Relaxed surfaces of Bi2S3Se (Cmc21)

Miller indices refer to the conventional cell with roughly a = 4.0 Å, b = 16.1 Å, c = 9.2 Å. A slab's termination, or an adsorbate's site, needn't be the most stable one. Unless it was free, the lattice is the bulk crystal's, which may come from another functional.

A (001) slab (8 Bi, 12 S and 4 Se atoms), relaxed in r2SCAN+rVV10 with the first 12 atoms held:
24
Lattice="4.0576 0 0 2.0288 8.0534 0 0 0 31.3707" pbc="T T F"
S 4.058 2.62 11.916
Bi 2.029 0.72 12.416
Se 2.029 5.241 12.845
S 2.029 7.266 13.759
Bi 4.058 3.674 14.325
S 2.029 1.788 14.768
S 2.029 5.434 16.602
Bi 4.058 7.334 17.102
Se 4.058 2.812 17.531
S 4.058 0.788 18.445
Bi 2.029 4.379 19.011
S 4.058 6.265 19.455
S 2.009 5.478 7.182
Bi 4.039 7.257 7.906
Se 4.047 2.606 7.99
S 4.03 0.751 9.244
Bi 2.015 4.207 9.447
S 4.043 6.078 10.136
S 4.081 2.425 21.325
Bi 2.053 0.504 21.977
Se 2.036 5.143 22.206
S 2.061 7.08 23.306
Bi 4.071 3.524 23.62
S 2.045 1.719 24.257

A (130) slab (16 Bi, 24 S and 8 Se atoms), relaxed in r2SCAN+rVV10 with the first 20 atoms held:
48
Lattice="9.3724 0 0 0 10.0947 0 0 0 26.4585" pbc="T T F"
Bi 3.369 7.824 11.014
Bi 1.46 4.244 11.177
Se 6.575 7.136 11.534
S 5.646 0.357 11.572
S 0.96 6.983 11.65
Se 1.889 0.203 11.688
Bi 6.146 3.096 12.045
Bi 8.055 9.61 12.207
S 8.499 2.243 12.689
S 7.489 5.521 12.754
S 2.803 4.264 13.704
S 3.812 7.543 13.77
Bi 3.369 0.176 14.251
Bi 1.46 6.69 14.414
S 5.646 2.803 14.809
Se 6.575 9.583 14.771
Se 1.889 2.65 14.925
S 0.96 9.429 14.887
Bi 6.146 5.542 15.282
Bi 8.055 1.962 15.445
S 3.942 2.669 7.276
S 3.178 9.63 7.646
Bi 3.667 5.194 8.032
Bi 1.763 1.703 8.091
Se 6.732 4.682 8.22
S 5.83 8.007 8.27
Se 2.059 7.863 8.404
S 1.149 4.596 8.534
Bi 6.1 0.448 8.922
Bi 8.019 7.038 9.156
S 8.54 9.896 9.528
S 7.508 3.141 9.609
S 2.836 1.832 10.529
S 3.914 5.066 10.663
S 8.601 4.72 15.796
S 7.523 7.954 15.929
S 2.822 6.645 16.85
S 3.853 9.985 16.93
Bi 3.333 2.747 17.302
Bi 1.413 9.338 17.536
S 5.836 5.19 17.925
Se 6.745 1.922 18.054
S 1.144 1.779 18.189
Se 2.046 5.104 18.238
Bi 8.354 4.592 18.426
Bi 6.449 8.083 18.367
S 7.864 0.155 18.813
S 8.628 7.117 19.182

A (132) slab (16 Bi, 24 S and 8 Se atoms), relaxed in r2SCAN+rVV10 with the first 17 atoms held:
48
Lattice="10.0947 0 0 4.8929 11.3911 0 0 0 25.0314" pbc="T T F"
Bi 6.999 2.05 10.607
Se 12.338 8.302 10.557
S 7.445 10.541 10.7
Bi 4.717 9.902 10.844
Bi 10.579 3.528 11.826
S 4.573 2.752 11.955
S 7.851 3.62 12.474
S 7.292 0.068 12.598
Bi 5.851 6.399 12.557
S 3.112 5.719 12.662
S 8.277 7.908 12.736
Se 0.512 0.854 13.094
Se 9.892 6.462 13.221
Bi 4.553 0.211 13.271
S 4.998 8.701 13.364
Bi 12.365 8.062 13.508
Bi 8.133 1.689 14.49
S 1.925 3.609 7.205
S 8.06 9.208 7.357
Se 5.536 4.422 7.599
Bi 10.919 10.201 7.637
S 8.177 0.315 7.705
Se 4.49 10.079 7.929
S 4.893 0.991 7.965
Bi 9.557 3.829 8.13
Bi 2.393 0.108 8.216
Bi 3.213 4.978 8.906
S 6.831 4.567 9.399
Bi 8.178 8.132 9.832
S 9.785 1.929 9.919
S 10.309 5.505 9.851
S 5.53 7.582 9.999
S 10.686 9.748 10.235
Se 2.993 2.636 10.413
S 2.154 1.006 14.581
Bi 3.304 4.745 15.135
S 5.357 1.787 15.198
S 9.745 9.609 15.212
S 10.84 3.872 15.346
S 5.969 6.155 15.355
Se 13.102 10.527 15.809
Bi 9.754 6.07 15.925
Se 7.389 4.572 16.016
S 12.599 6.963 16.02
Bi 6.675 10.198 16.094
Bi 10.372 11.251 17.023
S 14.683 11.158 17.246
S 7.932 11.296 17.959

A (131) slab (16 Bi, 24 S and 8 Se atoms), relaxed in r2SCAN+rVV10 with the first 21 atoms held:
48
Lattice="10.0947 0 0 2.4465 9.9156 0 0 0 25.6264" pbc="T T F"
Se 2.958 4.654 10.557
Bi 6.999 4.082 10.9
S 5.83 0.381 11.377
Bi 5.851 8.795 11.61
Bi 10.579 5.834 11.677
S 2.552 1.313 11.769
S 3.112 8.168 11.894
S 4.573 5.12 12.009
Bi 9.919 0.737 12.079
Se 9.892 9.034 12.232
S 7.851 6.096 12.277
S 7.292 2.708 13.35
Se 10.607 3.598 13.617
Bi 4.553 3.026 13.96
S 5.83 9.24 14.437
Bi 8.133 4.777 14.737
Bi 3.404 7.738 14.669
S 0.105 0.257 14.828
S 10.76 7.112 14.953
S 2.127 4.064 15.069
Bi 9.919 9.596 15.139
S 1.924 4.721 7.199
Se 5.499 5.573 7.409
Bi 9.558 5.115 8.041
Bi 3.183 6.527 8.501
S 8.156 1.596 8.604
Bi 5.979 0.097 8.742
S 4.953 2.386 8.701
S 5.534 9.177 8.917
Bi 2.414 1.731 9.129
S 6.836 6.162 9.083
Se 9.805 0.217 9.189
S 10.296 7.171 9.281
S 9.782 3.769 10.297
S 5.353 5.107 15.32
Se 7.404 7.951 15.264
S 4.936 1.721 16.333
Se 8.18 2.64 16.693
Bi 1.941 2.177 16.976
S 3.496 8.209 17.43
Bi 10.894 6.719 17.592
Bi 5.485 3.93 17.682
S 10.15 9.157 17.837
S 9.904 3.328 17.913
S 8.34 6.104 18.034
Bi 7.345 8.418 17.958
S 2.984 3.913 18.488
Se 4.974 6.933 18.491
